Relaxed structures from a DFT study of Ge on S's site in free-standing monolayer 2H-MoS2

They can include metastable forms and reference structures, such as a clean host or a free molecule. Learned potentials proposed many of the starting structures, and made any amorphous part.

A slab (GeMo36S71, net moment 2 μB), relaxed in HSE06:
108
Lattice="18.902 0 0 -9.451 16.3696 0 0 0 19" pbc="T T F"
S -0.004 1.817 7.663
S 3.161 1.818 7.691
S 6.301 1.819 7.741
S 12.593 1.819 7.74
S 15.733 1.818 7.691
S 4.726 4.547 7.74
S 14.168 4.547 7.739
S -1.587 4.557 7.691
S 1.58 4.557 7.691
S -3.159 7.275 7.74
S -0.004 7.28 7.732
S 3.151 7.275 7.741
S -1.58 10.003 7.744
S 1.573 10.003 7.744
S -6.305 12.724 7.74
S -3.153 12.727 7.744
S -0.004 12.729 7.746
S 3.145 12.727 7.744
S 6.297 12.724 7.74
S 9.447 12.724 7.739
S -7.873 15.445 7.691
S 7.866 15.445 7.691
S -4.723 15.454 7.732
S -1.577 15.458 7.744
S 1.569 15.458 7.744
S 4.715 15.454 7.731
S 9.447 1.819 7.75
S 7.873 4.546 7.752
S 11.021 4.546 7.752
S 6.299 7.273 7.752
S 9.447 7.273 7.756
S 12.595 7.274 7.752
S -4.731 10 7.75
S 4.724 10 7.75
S 7.872 9.999 7.752
S 11.022 9.999 7.752
Mo -0.004 0.017 9.201
Mo -1.563 2.716 9.201
Mo 1.555 2.716 9.201
Mo 3.132 0.006 9.254
Mo 6.294 -0.001 9.286
Mo 12.6 -0.001 9.285
Mo 15.763 0.006 9.253
Mo 4.711 2.723 9.276
Mo 7.869 2.726 9.297
Mo 11.025 2.726 9.297
Mo 14.183 2.723 9.276
Mo -0.004 5.437 9.254
Mo 3.139 5.446 9.276
Mo 15.755 5.446 9.276
Mo 6.295 5.453 9.297
Mo 9.447 5.453 9.302
Mo 12.599 5.453 9.296
Mo -1.579 8.179 9.286
Mo 1.572 8.179 9.286
Mo 4.72 8.18 9.297
Mo 7.871 8.183 9.302
Mo 11.023 8.183 9.302
Mo 14.174 8.18 9.297
Mo -3.154 10.91 9.294
Mo -0.004 10.909 9.292
Mo 3.147 10.91 9.294
Mo 6.298 10.913 9.297
Mo 9.447 10.913 9.296
Mo 12.596 10.913 9.297
Mo -4.732 13.64 9.286
Mo -1.58 13.639 9.292
Mo 1.572 13.64 9.292
Mo 4.725 13.64 9.285
Mo 7.875 13.649 9.276
Mo 11.019 13.649 9.276
Mo -0.004 16.367 9.294
S 3.089 1.814 10.8
S 6.281 1.815 10.835
S 9.447 1.815 10.843
S 12.614 1.815 10.834
S 15.805 1.814 10.799
S -1.548 4.496 10.8
S 1.54 4.496 10.8
S 4.708 4.537 10.83
S 7.868 4.542 10.847
S 11.027 4.542 10.847
S 14.186 4.537 10.83
S -3.145 7.259 10.834
S -0.004 7.25 10.819
S 3.138 7.259 10.835
S 6.293 7.27 10.847
S 12.602 7.27 10.847
S -4.728 10.002 10.843
S -1.578 9.995 10.838
S 1.57 9.995 10.838
S 4.721 10.002 10.843
S 7.872 10.006 10.847
S 11.022 10.006 10.847
S -6.312 12.744 10.834
S -3.159 12.733 10.838
S -0.004 12.729 10.84
S 3.151 12.733 10.838
S 6.304 12.744 10.834
S 9.447 12.745 10.83
S -7.906 15.509 10.8
S -4.749 15.469 10.819
S -1.584 15.46 10.838
S 1.577 15.46 10.838
S 4.741 15.469 10.818
S 7.898 15.509 10.799
S 9.447 7.273 10.85
Ge -0.004 1.816 11.337

A slab (GeMo36S71, charge -2), relaxed in HSE06:
108
Lattice="18.902 0 0 -9.451 16.3696 0 0 0 19" pbc="T T F"
S 0 1.819 7.796
S 3.169 1.8 7.783
S 6.308 1.812 7.807
S 9.452 1.815 7.817
S 12.594 1.812 7.809
S 15.733 1.8 7.785
S 4.724 4.547 7.806
S 7.876 4.545 7.816
S 11.026 4.544 7.817
S 14.178 4.546 7.807
S -1.568 4.573 7.785
S 1.568 4.573 7.784
S -3.148 7.285 7.809
S 0 7.29 7.806
S 3.148 7.286 7.808
S 6.298 7.277 7.816
S 9.451 7.276 7.819
S 12.604 7.277 7.817
S -4.722 10.006 7.817
S -1.573 10.011 7.815
S 1.573 10.011 7.815
S 4.722 10.006 7.817
S 7.873 10.005 7.816
S 11.029 10.005 7.816
S -6.291 12.729 7.807
S -3.143 12.73 7.814
S 0 12.732 7.817
S 3.144 12.731 7.815
S 6.291 12.729 7.809
S 9.451 12.734 7.806
S -7.85 15.454 7.784
S -4.713 15.453 7.804
S -1.57 15.455 7.814
S 1.571 15.455 7.815
S 4.713 15.454 7.806
S 7.85 15.454 7.784
Mo 1.586 2.735 9.307
Mo 4.728 2.721 9.342
Mo 14.175 2.72 9.345
Mo 17.316 2.735 9.308
Mo -3.144 5.463 9.345
Mo 0 5.468 9.345
Mo 3.144 5.462 9.343
Mo -7.868 13.644 9.343
Mo 7.868 13.644 9.344
Mo -6.29 16.364 9.343
Mo 6.291 16.364 9.345
Mo 9.451 16.358 9.307
Mo 7.876 2.724 9.361
Mo 11.026 2.724 9.362
Mo 6.298 5.455 9.357
Mo 9.451 5.455 9.364
Mo 12.604 5.455 9.359
Mo -4.721 8.187 9.362
Mo -1.573 8.193 9.358
Mo 1.573 8.193 9.358
Mo 4.722 8.187 9.361
Mo 7.874 8.186 9.363
Mo 11.028 8.186 9.364
Mo -6.297 10.916 9.361
Mo -3.147 10.915 9.364
Mo 0 10.917 9.365
Mo 3.147 10.915 9.365
Mo 6.297 10.916 9.362
Mo 9.451 10.917 9.358
Mo -4.718 13.639 9.357
Mo -1.572 13.64 9.365
Mo 1.572 13.64 9.366
Mo 4.718 13.639 9.358
Mo -3.144 16.364 9.357
Mo 0 16.366 9.364
Mo 3.145 16.364 9.359
S 3.12 1.818 10.884
S 6.291 1.815 10.902
S 9.451 1.817 10.91
S 12.611 1.815 10.904
S 15.783 1.818 10.886
S -1.559 4.521 10.886
S 1.56 4.521 10.885
S 4.71 4.538 10.89
S 7.871 4.544 10.907
S 11.031 4.545 10.908
S 14.192 4.539 10.892
S -3.142 7.27 10.904
S 0 7.274 10.901
S 3.142 7.269 10.903
S 6.296 7.273 10.907
S 9.451 7.276 10.909
S 12.606 7.273 10.908
S -4.723 10.005 10.91
S -1.574 10.004 10.912
S 1.574 10.004 10.912
S 4.723 10.005 10.91
S 7.876 10.01 10.907
S 11.026 10.01 10.907
S -6.302 12.743 10.902
S -3.15 12.733 10.911
S 0 12.732 10.915
S 3.149 12.733 10.912
S 6.302 12.742 10.903
S 9.451 12.75 10.891
S -7.89 15.487 10.884
S -4.727 15.461 10.899
S -1.576 15.459 10.911
S 1.575 15.459 10.912
S 4.727 15.461 10.901
S 7.891 15.487 10.885
Ge 0 1.819 11.217

A slab (GeMo36S71, charge +2), relaxed in rev-vdW-DF2:
108
Lattice="19.0201 0 0 -9.5101 16.4719 0 0 0 19" pbc="T T F"
S 0 1.841 7.431
S 3.173 1.863 7.496
S 15.847 1.863 7.494
S -1.608 4.553 7.499
S 1.608 4.553 7.5
S 14.256 4.579 7.55
S -3.178 7.313 7.546
S 0 7.312 7.534
S 3.178 7.313 7.547
S -1.589 10.062 7.547
S 1.589 10.062 7.547
S -3.177 12.811 7.548
S 0 12.812 7.547
S 3.177 12.811 7.548
S 9.51 12.8 7.548
S -7.918 15.535 7.481
S 7.918 15.536 7.48
S -4.749 15.563 7.536
S -1.584 15.564 7.547
S 1.584 15.564 7.546
S 4.75 15.563 7.536
S 6.34 1.845 7.551
S 9.51 1.84 7.556
S 12.68 1.845 7.55
S 4.764 4.579 7.551
S 7.928 4.58 7.559
S 11.092 4.58 7.559
S 6.345 7.32 7.559
S 9.51 7.32 7.562
S 12.675 7.32 7.559
S -4.762 10.062 7.556
S 4.762 10.061 7.556
S 7.928 10.061 7.56
S 11.092 10.061 7.56
S -6.354 12.805 7.552
S 6.354 12.805 7.552
Mo 0 0.043 8.966
Mo -1.55 2.71 9.035
Mo 1.549 2.71 9.036
Mo 3.146 0.032 9.071
Mo 6.336 0.01 9.113
Mo 9.51 0.006 9.119
Mo 12.684 0.01 9.112
Mo 15.875 0.032 9.07
Mo 4.74 2.751 9.118
Mo 7.923 2.751 9.127
Mo 11.097 2.751 9.126
Mo 14.28 2.751 9.116
Mo 0 5.443 9.069
Mo 3.164 5.474 9.111
Mo 6.341 5.491 9.129
Mo 9.51 5.492 9.132
Mo 12.679 5.491 9.128
Mo 15.856 5.474 9.11
Mo -1.586 8.222 9.109
Mo 1.586 8.222 9.109
Mo 4.755 8.229 9.125
Mo 7.926 8.234 9.132
Mo 11.094 8.234 9.132
Mo 14.265 8.23 9.125
Mo -3.174 10.98 9.118
Mo 0 10.977 9.113
Mo 3.174 10.98 9.118
Mo 6.345 10.98 9.128
Mo 9.51 10.978 9.131
Mo 12.675 10.98 9.128
Mo -4.768 13.735 9.111
Mo -1.589 13.731 9.114
Mo 1.589 13.731 9.113
Mo 4.768 13.735 9.11
Mo 7.944 13.737 9.112
Mo 11.076 13.736 9.112
S 3.098 1.831 10.647
S 15.922 1.831 10.646
S -1.548 4.503 10.632
S 1.548 4.502 10.633
S -7.946 15.641 10.64
S 7.947 15.641 10.64
S 6.329 1.832 10.686
S 9.51 1.831 10.693
S 12.691 1.832 10.685
S 4.748 4.576 10.688
S 7.924 4.575 10.701
S 11.096 4.575 10.7
S 14.272 4.576 10.686
S -3.16 7.306 10.683
S 0 7.276 10.659
S 3.16 7.306 10.683
S 6.337 7.32 10.699
S 9.51 7.32 10.703
S 12.683 7.319 10.699
S -4.753 10.064 10.692
S -1.583 10.056 10.68
S 1.583 10.056 10.68
S 4.753 10.064 10.692
S 7.924 10.064 10.701
S 11.097 10.064 10.701
S -6.351 12.824 10.682
S -3.178 12.818 10.681
S 0 12.812 10.679
S 3.179 12.819 10.68
S 6.351 12.824 10.682
S 9.51 12.81 10.69
S -4.777 15.581 10.662
S -1.59 15.56 10.683
S 1.59 15.56 10.682
S 4.777 15.581 10.661
Ge 0.001 0.959 11.569

A slab (GeMo81S161, charge +2), relaxed in r2SCAN+rVV10:
243
Lattice="28.5506 0 0 -14.2753 24.7256 0 0 0 19" pbc="T T F"
S 0 1.845 7.46
S 3.177 1.864 7.518
S 25.373 1.864 7.518
S -1.61 4.556 7.522
S 1.61 4.555 7.522
S -12.678 23.792 7.504
S 12.678 23.792 7.504
S 6.346 1.847 7.576
S 9.518 1.84 7.585
S 12.689 1.838 7.588
S 15.861 1.838 7.588
S 19.033 1.84 7.585
S 22.205 1.847 7.576
S 4.769 4.584 7.574
S 7.937 4.585 7.586
S 11.106 4.584 7.591
S 14.275 4.584 7.592
S 17.445 4.584 7.591
S 20.614 4.585 7.586
S 23.781 4.584 7.574
S -3.18 7.316 7.572
S 0 7.312 7.56
S 3.18 7.316 7.572
S 6.351 7.327 7.585
S 9.521 7.329 7.591
S 12.691 7.329 7.594
S 15.86 7.329 7.594
S 19.03 7.329 7.591
S 22.2 7.327 7.585
S -4.762 10.067 7.584
S -1.589 10.063 7.575
S 1.589 10.063 7.575
S 4.762 10.067 7.584
S 7.935 10.072 7.59
S 11.105 10.073 7.593
S 14.275 10.073 7.594
S 17.445 10.073 7.593
S 20.616 10.072 7.59
S -6.348 12.817 7.588
S -3.175 12.815 7.583
S 0 12.814 7.581
S 3.175 12.815 7.584
S 6.348 12.817 7.588
S 9.52 12.818 7.591
S 12.69 12.817 7.593
S 15.86 12.817 7.593
S 19.031 12.818 7.591
S -7.936 15.566 7.588
S -4.763 15.566 7.586
S -1.588 15.565 7.584
S 1.588 15.565 7.584
S 4.763 15.566 7.586
S 7.936 15.566 7.589
S 11.106 15.564 7.59
S 14.275 15.562 7.591
S 17.445 15.564 7.59
S -9.525 18.314 7.586
S -6.352 18.317 7.584
S -3.176 18.316 7.584
S 0 18.316 7.584
S 3.176 18.316 7.584
S 6.352 18.317 7.585
S 9.525 18.314 7.586
S 12.692 18.309 7.587
S 15.859 18.309 7.587
S -11.118 21.058 7.577
S -7.94 21.066 7.578
S -4.763 21.067 7.581
S -1.588 21.066 7.584
S 1.588 21.066 7.584
S 4.764 21.066 7.581
S 7.94 21.066 7.578
S 11.118 21.058 7.577
S 14.275 21.052 7.571
S -9.512 23.819 7.562
S -6.344 23.818 7.576
S -3.173 23.816 7.584
S 0 23.815 7.586
S 3.173 23.816 7.584
S 6.344 23.818 7.576
S 9.512 23.819 7.562
Mo 0 0.041 8.972
Mo -1.556 2.713 9.045
Mo 1.556 2.713 9.046
Mo 3.149 0.035 9.084
Mo 6.338 0.012 9.126
Mo 9.513 0.007 9.138
Mo 12.688 0.004 9.142
Mo 15.863 0.005 9.142
Mo 19.038 0.007 9.138
Mo 22.212 0.012 9.126
Mo 25.402 0.035 9.084
Mo 4.744 2.754 9.128
Mo 7.927 2.754 9.14
Mo 11.102 2.752 9.145
Mo 14.275 2.751 9.146
Mo 17.449 2.752 9.145
Mo 20.624 2.754 9.14
Mo 23.807 2.754 9.128
Mo 0 5.441 9.081
Mo 3.166 5.476 9.122
Mo 6.346 5.495 9.14
Mo 9.518 5.497 9.147
Mo 12.69 5.497 9.149
Mo 15.861 5.497 9.149
Mo 19.033 5.497 9.147
Mo 22.205 5.495 9.14
Mo 25.384 5.476 9.122
Mo -1.586 8.22 9.123
Mo 1.586 8.22 9.123
Mo 4.757 8.231 9.138
Mo 7.932 8.241 9.146
Mo 20.619 8.241 9.146
Mo 23.794 8.231 9.138
Mo -3.172 10.978 9.136
Mo 0 10.975 9.131
Mo 3.172 10.978 9.136
Mo 6.345 10.984 9.144
Mo 9.518 10.988 9.149
Mo 19.032 10.988 9.148
Mo 22.205 10.984 9.144
Mo -4.76 13.732 9.141
Mo -1.587 13.729 9.137
Mo 1.587 13.729 9.137
Mo 4.76 13.732 9.141
Mo 7.933 13.735 9.146
Mo 11.105 13.735 9.149
Mo 14.275 13.734 9.15
Mo 17.446 13.735 9.148
Mo 20.618 13.735 9.145
Mo -6.35 16.485 9.142
Mo -3.175 16.483 9.139
Mo 0 16.482 9.138
Mo 3.175 16.483 9.14
Mo 6.35 16.485 9.142
Mo 9.522 16.484 9.145
Mo 12.691 16.482 9.147
Mo 15.86 16.482 9.147
Mo 19.029 16.485 9.145
Mo -7.941 19.237 9.138
Mo -4.765 19.235 9.138
Mo -1.588 19.233 9.138
Mo 1.588 19.233 9.139
Mo 4.765 19.235 9.138
Mo 7.941 19.237 9.138
Mo 11.111 19.235 9.142
Mo 14.275 19.229 9.143
Mo 17.439 19.234 9.142
Mo -9.534 21.992 9.125
Mo -6.355 21.987 9.133
Mo -3.177 21.983 9.138
Mo 0 21.982 9.14
Mo 3.177 21.983 9.138
Mo 6.355 21.987 9.133
Mo 9.534 21.992 9.125
Mo 12.71 21.99 9.122
Mo 15.84 21.99 9.122
Mo 11.104 8.243 9.15
Mo 14.275 8.243 9.151
Mo 17.446 8.243 9.15
Mo 12.69 10.988 9.151
Mo 15.861 10.988 9.151
S 3.102 1.835 10.645
S 25.449 1.836 10.645
S -1.55 4.501 10.63
S 1.55 4.501 10.631
S -12.715 23.898 10.641
S 12.715 23.898 10.641
S 6.332 1.836 10.686
S 9.513 1.835 10.697
S 12.688 1.834 10.701
S 15.863 1.834 10.7
S 19.038 1.835 10.697
S 22.219 1.837 10.685
S 4.751 4.579 10.685
S 7.93 4.581 10.7
S 11.103 4.58 10.704
S 14.275 4.58 10.705
S 17.448 4.58 10.704
S 20.621 4.581 10.7
S 23.799 4.579 10.685
S -3.162 7.306 10.683
S 0 7.275 10.66
S 3.162 7.306 10.683
S 6.342 7.325 10.699
S 9.517 7.327 10.705
S 12.689 7.327 10.707
S 15.861 7.327 10.707
S 19.034 7.327 10.705
S 22.208 7.325 10.698
S -4.755 10.064 10.695
S -1.583 10.051 10.684
S 1.582 10.051 10.684
S 4.755 10.064 10.695
S 7.93 10.072 10.703
S 11.103 10.073 10.707
S 14.275 10.073 10.708
S 17.448 10.073 10.707
S 20.621 10.072 10.703
S -6.344 12.817 10.699
S -3.171 12.812 10.693
S 0 12.808 10.69
S 3.171 12.812 10.694
S 6.344 12.817 10.699
S 9.517 12.82 10.704
S 12.689 12.819 10.706
S 15.861 12.819 10.706
S 19.034 12.82 10.704
S -7.933 15.569 10.7
S -4.76 15.567 10.696
S -1.587 15.564 10.693
S 1.587 15.564 10.693
S 4.76 15.567 10.696
S 7.933 15.569 10.7
S 11.104 15.567 10.703
S 14.275 15.565 10.704
S 17.447 15.567 10.703
S -9.522 18.32 10.697
S -6.351 18.321 10.694
S -3.176 18.317 10.693
S 0 18.316 10.693
S 3.176 18.317 10.693
S 6.352 18.321 10.695
S 9.522 18.32 10.697
S 12.69 18.314 10.701
S 15.861 18.314 10.701
S -11.118 21.08 10.682
S -7.947 21.077 10.686
S -4.768 21.069 10.691
S -1.589 21.065 10.693
S 1.589 21.065 10.694
S 4.768 21.069 10.691
S 7.947 21.077 10.686
S 11.118 21.08 10.682
S 14.275 21.064 10.688
S -9.541 23.837 10.662
S -6.355 23.818 10.687
S -3.177 23.814 10.695
S 0 23.812 10.697
S 3.177 23.814 10.695
S 6.355 23.818 10.687
S 9.541 23.837 10.662
Ge 0 0.898 11.54

A slab (GeMo36S71, charge +1, net moment 1 μB), relaxed in rev-vdW-DF2:
108
Lattice="19.0201 0 0 -9.5101 16.4719 0 0 0 19" pbc="T T F"
S -0.011 1.824 7.571
S 15.839 1.841 7.637
S 3.162 1.852 7.642
S -1.61 4.593 7.612
S 1.598 4.558 7.642
S -7.922 15.528 7.612
S 7.929 15.543 7.637
S 6.332 1.841 7.701
S 9.505 1.836 7.71
S 12.678 1.839 7.7
S 4.752 4.573 7.706
S 7.917 4.575 7.714
S 11.084 4.575 7.707
S 14.249 4.577 7.685
S -3.182 7.329 7.675
S 0.002 7.329 7.672
S 3.175 7.309 7.701
S 6.336 7.314 7.714
S 9.5 7.315 7.71
S 12.668 7.319 7.696
S -4.76 10.063 7.688
S -1.584 10.07 7.684
S 1.592 10.066 7.695
S 4.758 10.059 7.71
S 7.918 10.057 7.706
S 11.087 10.057 7.695
S -6.339 12.797 7.675
S -3.166 12.81 7.684
S 0.006 12.815 7.696
S 3.176 12.811 7.702
S 6.346 12.806 7.699
S 9.502 12.797 7.684
S -4.746 15.555 7.672
S -1.581 15.563 7.695
S 1.587 15.562 7.702
S 4.756 15.557 7.693
Mo 0.036 0.026 9.147
Mo -1.546 2.765 9.147
Mo 3.138 0.003 9.205
Mo 15.885 0.021 9.222
Mo 1.513 2.704 9.164
Mo -3.169 5.488 9.233
Mo -0.014 5.461 9.205
Mo -1.59 8.231 9.243
Mo -7.926 13.728 9.231
Mo -4.761 13.725 9.243
Mo 6.332 0.002 9.257
Mo 9.51 0.002 9.271
Mo 12.689 0.007 9.265
Mo 4.725 2.739 9.263
Mo 7.914 2.745 9.28
Mo 11.097 2.748 9.277
Mo 14.283 2.75 9.251
Mo 3.15 5.468 9.263
Mo 6.331 5.485 9.283
Mo 9.504 5.488 9.282
Mo 12.675 5.491 9.266
Mo 1.583 8.227 9.257
Mo 4.749 8.227 9.279
Mo 7.919 8.232 9.281
Mo 11.09 8.233 9.27
Mo 14.261 8.234 9.257
Mo -3.172 10.98 9.253
Mo 0 10.978 9.258
Mo 3.172 10.98 9.271
Mo 6.343 10.982 9.276
Mo 9.508 10.977 9.266
Mo 12.676 10.979 9.256
Mo -1.587 13.728 9.259
Mo 1.59 13.729 9.267
Mo 4.766 13.731 9.265
Mo 7.938 13.741 9.251
S 3.067 1.807 10.778
S 6.313 1.822 10.834
S 9.508 1.829 10.844
S 12.702 1.835 10.832
S 15.943 1.841 10.784
S -1.56 4.541 10.777
S 1.514 4.5 10.778
S 4.732 4.562 10.837
S 11.098 4.576 10.845
S 14.277 4.578 10.817
S -3.166 7.311 10.814
S -0.008 7.287 10.798
S 3.15 7.302 10.833
S 9.509 7.321 10.847
S 12.682 7.322 10.834
S -4.755 10.066 10.824
S -1.588 10.057 10.819
S 1.579 10.058 10.829
S 4.753 10.065 10.844
S 7.927 10.069 10.845
S 11.097 10.069 10.834
S -6.347 12.82 10.812
S -3.179 12.813 10.819
S -0.002 12.81 10.828
S 3.177 12.817 10.836
S 6.356 12.829 10.832
S 9.519 12.821 10.816
S -7.942 15.594 10.774
S -4.787 15.566 10.798
S -1.595 15.556 10.83
S 1.593 15.56 10.836
S 4.79 15.577 10.813
S 7.98 15.635 10.783
S 7.917 4.571 10.852
S 6.332 7.316 10.851
Ge -0.196 1.715 11.429

A slab (GeMo81S161, charge +1, net moment 1 μB), relaxed in r2SCAN+rVV10:
243
Lattice="28.5506 0 0 -14.2753 24.7256 0 0 0 19" pbc="T T F"
S -0.005 1.829 7.592
S 25.363 1.837 7.64
S -1.601 4.6 7.616
S -12.678 23.786 7.616
S 12.687 23.794 7.64
S 6.338 1.843 7.711
S 9.512 1.839 7.728
S 12.687 1.836 7.734
S 15.861 1.835 7.734
S 19.034 1.836 7.727
S 22.207 1.841 7.708
S 3.164 1.858 7.653
S 1.605 4.558 7.653
S 4.759 4.579 7.716
S 7.928 4.582 7.731
S 11.099 4.581 7.737
S 14.271 4.58 7.736
S 17.442 4.58 7.73
S 20.612 4.58 7.716
S 23.778 4.581 7.689
S -3.182 7.337 7.683
S 0.005 7.332 7.681
S 3.179 7.314 7.711
S 6.346 7.322 7.731
S 9.514 7.325 7.738
S 12.685 7.325 7.738
S 15.855 7.325 7.733
S 19.026 7.326 7.722
S 22.196 7.329 7.705
S -4.764 10.077 7.705
S -1.586 10.078 7.698
S 1.593 10.073 7.709
S 4.762 10.066 7.728
S 7.931 10.069 7.737
S 11.1 10.07 7.738
S 14.27 10.07 7.734
S 17.441 10.072 7.726
S 20.613 10.074 7.716
S -6.347 12.821 7.714
S -3.172 12.823 7.711
S 0.004 12.822 7.714
S 3.178 12.819 7.725
S 6.347 12.816 7.734
S 9.516 12.816 7.736
S 12.685 12.816 7.733
S 15.857 12.816 7.726
S 19.03 12.818 7.719
S -7.932 15.565 7.714
S -4.757 15.569 7.715
S -1.582 15.57 7.718
S 1.592 15.569 7.725
S 4.764 15.567 7.731
S 7.934 15.566 7.734
S 11.101 15.563 7.73
S 14.271 15.561 7.722
S 17.445 15.562 7.716
S -9.516 18.309 7.705
S -6.342 18.314 7.711
S -3.169 18.317 7.718
S 0.005 18.318 7.725
S 3.179 18.318 7.73
S 6.351 18.316 7.731
S 9.521 18.314 7.727
S 12.686 18.308 7.716
S 15.859 18.306 7.705
S -11.098 21.049 7.683
S 14.27 21.05 7.689
S -7.926 21.06 7.698
S -4.755 21.065 7.714
S -1.582 21.067 7.725
S 1.591 21.067 7.73
S 4.765 21.066 7.729
S 7.937 21.063 7.721
S 11.112 21.059 7.708
S -9.508 23.811 7.681
S -6.342 23.816 7.709
S -3.171 23.816 7.725
S 0.002 23.815 7.731
S 3.176 23.815 7.731
S 6.348 23.815 7.721
S 9.517 23.81 7.704
Mo 0.029 0.017 9.136
Mo -1.557 2.764 9.136
Mo 3.142 0.008 9.202
Mo 25.413 0.02 9.216
Mo 1.526 2.713 9.172
Mo 23.813 2.754 9.244
Mo -3.167 5.492 9.223
Mo -0.008 5.464 9.202
Mo -1.588 8.234 9.24
Mo -12.689 21.984 9.223
Mo -9.524 21.981 9.24
Mo 12.706 21.993 9.244
Mo 6.333 0.004 9.255
Mo 9.51 0.003 9.276
Mo 12.687 0.003 9.286
Mo 15.865 0.003 9.288
Mo 19.043 0.005 9.283
Mo 22.221 0.011 9.265
Mo 4.73 2.744 9.26
Mo 7.917 2.747 9.281
Mo 11.097 2.749 9.289
Mo 14.274 2.749 9.291
Mo 17.451 2.75 9.286
Mo 20.629 2.752 9.275
Mo 3.156 5.471 9.26
Mo 6.335 5.489 9.284
Mo 9.51 5.493 9.293
Mo 12.685 5.494 9.294
Mo 15.86 5.495 9.29
Mo 19.034 5.496 9.279
Mo 22.207 5.497 9.26
Mo -4.759 8.24 9.255
Mo 1.584 8.23 9.255
Mo 4.752 8.23 9.281
Mo 7.926 8.237 9.293
Mo 11.099 8.24 9.295
Mo 14.273 8.241 9.292
Mo 17.446 8.242 9.284
Mo 20.619 8.242 9.271
Mo -6.346 10.988 9.268
Mo -3.172 10.985 9.26
Mo 0 10.982 9.262
Mo 3.171 10.982 9.276
Mo 6.343 10.983 9.289
Mo 9.515 10.986 9.294
Mo 12.687 10.987 9.292
Mo 15.859 10.988 9.285
Mo 19.032 10.989 9.277
Mo -7.932 13.736 9.272
Mo -4.759 13.735 9.269
Mo -1.585 13.734 9.27
Mo 1.588 13.733 9.277
Mo 4.76 13.734 9.286
Mo 7.932 13.734 9.291
Mo 11.103 13.735 9.29
Mo 14.274 13.735 9.284
Mo 17.446 13.735 9.277
Mo -9.519 16.483 9.268
Mo -6.346 16.484 9.269
Mo -3.172 16.484 9.272
Mo 0.002 16.484 9.278
Mo 3.176 16.484 9.284
Mo 6.349 16.485 9.288
Mo 9.521 16.485 9.287
Mo 12.691 16.483 9.28
Mo 15.861 16.482 9.271
Mo -11.105 19.232 9.254
Mo -7.934 19.233 9.26
Mo -4.76 19.233 9.27
Mo -1.585 19.233 9.278
Mo 1.59 19.233 9.284
Mo 4.766 19.235 9.285
Mo 7.94 19.236 9.283
Mo 11.112 19.237 9.275
Mo 14.278 19.23 9.26
Mo -6.35 21.982 9.262
Mo -3.174 21.981 9.277
Mo 0.002 21.981 9.284
Mo 3.179 21.983 9.285
Mo 6.357 21.985 9.279
Mo 9.534 21.986 9.265
S 3.075 1.814 10.763
S 6.315 1.824 10.82
S 9.503 1.829 10.838
S 12.685 1.831 10.844
S 15.865 1.834 10.844
S 19.046 1.837 10.837
S 22.236 1.842 10.816
S 25.472 1.838 10.777
S -1.561 4.541 10.754
S 1.522 4.503 10.763
S 4.735 4.565 10.824
S 7.918 4.572 10.843
S 11.097 4.577 10.848
S 14.275 4.579 10.848
S 17.452 4.582 10.842
S 20.63 4.584 10.828
S 23.81 4.584 10.796
S -3.165 7.311 10.796
S -0.006 7.29 10.783
S 3.151 7.304 10.82
S 6.333 7.319 10.843
S 15.863 7.327 10.845
S 19.038 7.328 10.834
S 22.213 7.326 10.818
S -4.755 10.067 10.816
S -1.586 10.057 10.809
S 1.578 10.057 10.819
S 4.75 10.063 10.838
S 7.926 10.07 10.848
S 14.276 10.074 10.846
S 17.45 10.074 10.838
S 20.623 10.073 10.828
S -6.344 12.819 10.825
S -3.172 12.814 10.821
S -0.003 12.811 10.824
S 3.169 12.813 10.835
S 6.342 12.817 10.844
S 9.517 12.82 10.848
S 12.691 12.821 10.845
S 15.863 12.822 10.838
S 19.035 12.822 10.831
S -7.932 15.57 10.825
S -4.76 15.567 10.825
S -1.588 15.564 10.828
S 1.586 15.565 10.835
S 4.76 15.567 10.841
S 7.935 15.57 10.844
S 11.108 15.57 10.842
S 14.279 15.571 10.834
S 17.449 15.571 10.828
S -9.521 18.321 10.816
S -6.351 18.319 10.821
S -3.176 18.316 10.828
S 0 18.315 10.835
S 3.177 18.317 10.839
S 6.353 18.32 10.841
S 9.528 18.323 10.837
S 12.699 18.322 10.829
S 15.865 18.321 10.818
S -11.112 21.076 10.795
S -7.945 21.071 10.809
S -4.768 21.065 10.824
S -1.589 21.064 10.835
S 1.59 21.065 10.839
S 4.77 21.069 10.838
S 7.95 21.075 10.831
S 11.127 21.084 10.817
S 14.289 21.075 10.796
S -9.551 23.822 10.783
S -6.363 23.811 10.819
S -3.18 23.81 10.835
S 0 23.812 10.841
S 3.181 23.815 10.841
S 6.365 23.82 10.831
S 9.556 23.832 10.799
S -12.709 23.851 10.754
S 12.742 23.889 10.777
S 9.511 7.323 10.85
S 12.688 7.325 10.85
S 11.102 10.072 10.85
Ge -0.421 1.587 11.408
